Relaxed structures: P-3m1 La2O2S(0001) on C2/m MnPS3(001)

7 cells of La2O2S(0001) on 3 of MnPS3(001), with [1-540] along [010]; the film is strained by −2.4% and −2.4% in the plane and +2.2% along its normal. The learned potential PET-MAD placed the film on the substrate, for up to three pairs of terminations. DFT then relaxed up to 6 Å on each side of the interface, with the rest of the substrate held and the rest of the film rigid, and the same atoms of each slab alone.

The interface (42 La, 18 Mn, 42 O, 18 P and 75 S atoms), relaxed in r2SCAN+rVV10:
195
Lattice="0 10.4383 0 -9.0411 5.2192 0 0 0 51.84" pbc="T T F"
S -2.995 3.523 6.689
S -5.934 5.219 6.697
S -9.023 6.915 6.689
S -2.995 6.915 6.689
S -6.009 8.742 6.689
S -8.947 10.438 6.697
S -2.92 10.438 6.697
S -6.009 12.134 6.689
S -9.023 13.962 6.689
P -3.972 5.219 7.208
P -6.986 10.438 7.208
P -0.959 10.438 7.208
Mn -0.961 3.475 8.306
Mn -6.989 6.963 8.306
Mn -0.961 6.963 8.306
Mn -3.975 8.694 8.306
Mn -3.975 12.182 8.306
Mn -6.989 13.913 8.306
P -3.978 5.219 9.403
P -6.992 10.438 9.403
P -0.964 10.438 9.403
S -1.941 1.696 9.923
S -4.955 3.523 9.923
S -8.044 5.219 9.915
S -2.017 5.219 9.915
S -4.955 6.915 9.923
S -7.968 8.742 9.923
S -1.941 8.742 9.923
S -5.03 10.438 9.915
S -7.968 12.134 9.923
S -1.008 3.523 13.185
S -3.946 5.219 13.193
S -7.035 6.915 13.185
S -1.008 6.915 13.185
S -4.022 8.742 13.185
S -6.96 10.438 13.193
S -0.932 10.438 13.193
S -4.022 12.134 13.185
S -7.035 13.962 13.185
P -8.012 5.219 13.705
P -1.985 5.219 13.705
P -4.998 10.438 13.705
Mn -1.988 1.744 14.802
Mn -5.001 3.475 14.802
Mn -5.001 6.963 14.802
Mn -8.015 8.694 14.802
Mn -1.988 8.694 14.802
Mn -8.015 12.182 14.802
P -8.018 5.219 15.9
P -1.99 5.219 15.9
P -5.004 10.438 15.9
S -2.967 3.523 16.419
S -6.057 5.219 16.412
S -0.029 5.219 16.412
S -8.995 6.915 16.419
S -2.967 6.915 16.419
S -5.981 8.742 16.419
S -3.043 10.438 16.412
S -5.981 12.134 16.419
S -8.995 13.962 16.419
S -5.038 6.922 19.647
S -2.039 8.736 19.638
S -2.05 1.703 19.666
S -5.041 3.524 19.689
S -7.986 5.215 19.661
S -1.953 5.215 19.689
S -8.06 8.732 19.658
S -4.992 10.448 19.668
S -8.049 12.134 19.67
P -6.023 5.233 20.185
P -9.025 10.431 20.196
P -3.024 10.431 20.167
Mn -0.021 1.734 21.264
Mn -3.018 3.48 21.31
Mn -3.001 6.955 21.273
Mn -6.026 8.694 21.266
Mn -6.024 12.198 21.304
Mn -9.039 13.91 21.259
P -6.038 5.25 22.383
P -9.021 10.436 22.398
P -3.015 10.411 22.363
S -0.992 3.527 22.911
S -4.076 5.242 22.916
S -0.953 6.917 22.902
S -7.05 6.951 22.863
S -3.988 8.697 22.865
S -7.049 10.444 22.904
S -1.053 10.405 22.859
S -3.974 12.112 22.929
S -7.003 13.995 22.923
O -3.324 3.357 25.823
O -5.896 6.309 25.803
O -2.051 7.091 25.835
O -8.497 9.322 25.801
O -4.605 10.08 25.807
O -7.217 13.024 25.84
O -0.728 10.822 25.858
La -5.476 4.09 26.427
La -1.608 4.843 26.421
La -8.052 7.083 26.416
La -4.187 7.83 26.407
La -0.314 8.57 26.441
La -6.769 10.803 26.41
La -2.896 11.566 26.438
S -1.167 2.616 28.395
S -7.626 4.845 28.395
S -3.759 5.589 28.391
S -6.337 8.57 28.388
S -2.469 9.318 28.397
S -8.925 11.551 28.395
S -5.046 12.297 28.397
La -3.325 3.354 30.373
La -5.907 6.335 30.373
La -2.034 7.08 30.373
La -8.491 9.318 30.373
La -4.617 10.063 30.374
La -0.741 10.81 30.373
La -7.2 13.045 30.373
O -5.478 4.099 31.032
O -1.603 4.844 31.032
O -8.061 7.081 31.032
O -4.186 7.827 31.032
O -0.311 8.572 31.032
O -6.769 10.809 31.032
O -2.894 11.555 31.032
O -3.324 3.353 32.838
O -5.908 6.335 32.838
O -2.033 7.081 32.838
O -8.491 9.318 32.838
O -4.616 10.063 32.838
O -0.741 10.809 32.838
O -7.199 13.046 32.838
La -5.477 4.099 33.498
La -1.603 4.845 33.498
La -8.06 7.081 33.498
La -4.186 7.827 33.498
La -0.311 8.573 33.498
La -6.769 10.809 33.498
La -2.894 11.555 33.498
S -1.173 2.608 35.477
S -7.631 4.845 35.477
S -3.756 5.591 35.477
S -6.339 8.573 35.477
S -2.465 9.319 35.477
S -8.922 11.556 35.477
S -5.048 12.301 35.477
La -3.325 3.353 37.455
La -5.908 6.336 37.455
La -2.034 7.081 37.455
La -8.491 9.318 37.455
La -4.617 10.064 37.455
La -0.742 10.809 37.455
La -7.2 13.046 37.455
O -5.478 4.099 38.115
O -1.603 4.844 38.115
O -8.061 7.081 38.115
O -4.186 7.827 38.115
O -0.311 8.572 38.115
O -6.769 10.809 38.115
O -2.894 11.555 38.115
O -3.324 3.353 39.92
O -5.908 6.335 39.92
O -2.033 7.081 39.92
O -8.491 9.318 39.92
O -4.616 10.063 39.92
O -0.741 10.809 39.92
O -7.199 13.046 39.92
La -5.472 4.097 40.577
La -1.597 4.842 40.577
La -8.055 7.079 40.577
La -4.18 7.825 40.577
La -0.305 8.57 40.577
La -6.763 10.807 40.577
La -2.889 11.553 40.577
S -1.169 2.61 42.563
S -7.627 4.846 42.563
S -3.752 5.592 42.563
S -6.335 8.574 42.563
S -2.46 9.32 42.563
S -8.918 11.557 42.563
S -5.043 12.302 42.563
La -3.319 3.352 44.558
La -5.902 6.334 44.558
La -2.028 7.08 44.558
La -8.486 9.316 44.558
La -4.611 10.062 44.558
La -0.736 10.807 44.558
La -7.194 13.044 44.558
O -5.473 4.096 45.168
O -1.598 4.842 45.168
O -8.056 7.079 45.168
O -4.181 7.824 45.168
O -0.307 8.57 45.168
O -6.764 10.807 45.168
O -2.89 11.552 45.168

The strained slab of P-3m1 La2O2S(0001) alone (42 La, 42 O and 21 S atoms), relaxed in r2SCAN+rVV10:
105
Lattice="0 10.4383 0 -9.0411 5.2192 0 0 0 33.6" pbc="T T F"
O -3.325 3.352 7.122
O -5.908 6.334 7.122
O -2.034 7.08 7.122
O -8.491 9.316 7.122
O -4.617 10.062 7.122
O -0.742 10.808 7.122
O -7.2 13.044 7.122
La -5.478 4.098 7.736
La -1.603 4.843 7.736
La -8.061 7.08 7.736
La -4.186 7.826 7.736
La -0.312 8.572 7.736
La -6.769 10.808 7.736
La -2.895 11.554 7.736
S -1.173 2.606 9.714
S -7.631 4.843 9.714
S -3.756 5.588 9.714
S -6.339 8.571 9.714
S -2.464 9.316 9.714
S -8.922 11.553 9.714
S -5.048 12.299 9.714
La -3.326 3.351 11.692
La -5.909 6.334 11.692
La -2.034 7.079 11.692
La -8.492 9.316 11.692
La -4.617 10.062 11.692
La -0.743 10.807 11.692
La -7.201 13.044 11.692
O -5.478 4.097 12.356
O -1.603 4.842 12.356
O -8.061 7.079 12.356
O -4.186 7.825 12.356
O -0.312 8.57 12.356
O -6.77 10.807 12.356
O -2.895 11.553 12.356
O -3.325 3.351 14.161
O -5.908 6.333 14.161
O -2.033 7.079 14.161
O -8.491 9.316 14.161
O -4.617 10.061 14.161
O -0.742 10.807 14.161
O -7.2 13.044 14.161
La -5.478 4.097 14.821
La -1.603 4.843 14.821
La -8.061 7.08 14.821
La -4.186 7.825 14.821
La -0.312 8.571 14.821
La -6.769 10.807 14.821
La -2.895 11.553 14.821
S -1.174 2.606 16.8
S -7.632 4.843 16.8
S -3.757 5.589 16.8
S -6.34 8.571 16.8
S -2.465 9.317 16.8
S -8.923 11.554 16.8
S -5.048 12.299 16.8
La -3.326 3.351 18.778
La -5.909 6.334 18.778
La -2.034 7.079 18.778
La -8.492 9.316 18.778
La -4.617 10.062 18.778
La -0.743 10.807 18.778
La -7.2 13.044 18.778
O -5.478 4.097 19.438
O -1.603 4.842 19.438
O -8.061 7.079 19.438
O -4.186 7.825 19.438
O -0.312 8.57 19.438
O -6.77 10.807 19.438
O -2.895 11.553 19.438
O -3.325 3.351 21.244
O -5.908 6.333 21.244
O -2.033 7.079 21.244
O -8.491 9.316 21.244
O -4.617 10.061 21.244
O -0.742 10.807 21.244
O -7.2 13.044 21.244
La -5.472 4.095 21.9
La -1.598 4.84 21.9
La -8.056 7.077 21.9
La -4.181 7.823 21.9
La -0.306 8.569 21.9
La -6.764 10.805 21.9
La -2.889 11.551 21.9
S -1.169 2.608 23.887
S -7.627 4.844 23.887
S -3.752 5.59 23.887
S -6.335 8.572 23.887
S -2.461 9.318 23.887
S -8.919 11.555 23.887
S -5.044 12.3 23.887
La -3.32 3.35 25.881
La -5.903 6.332 25.881
La -2.028 7.078 25.881
La -8.486 9.314 25.881
La -4.612 10.06 25.881
La -0.737 10.806 25.881
La -7.195 13.042 25.881
O -5.473 4.094 26.491
O -1.599 4.84 26.491
O -8.057 7.077 26.491
O -4.182 7.822 26.491
O -0.307 8.568 26.491
O -6.765 10.805 26.491
O -2.89 11.55 26.491
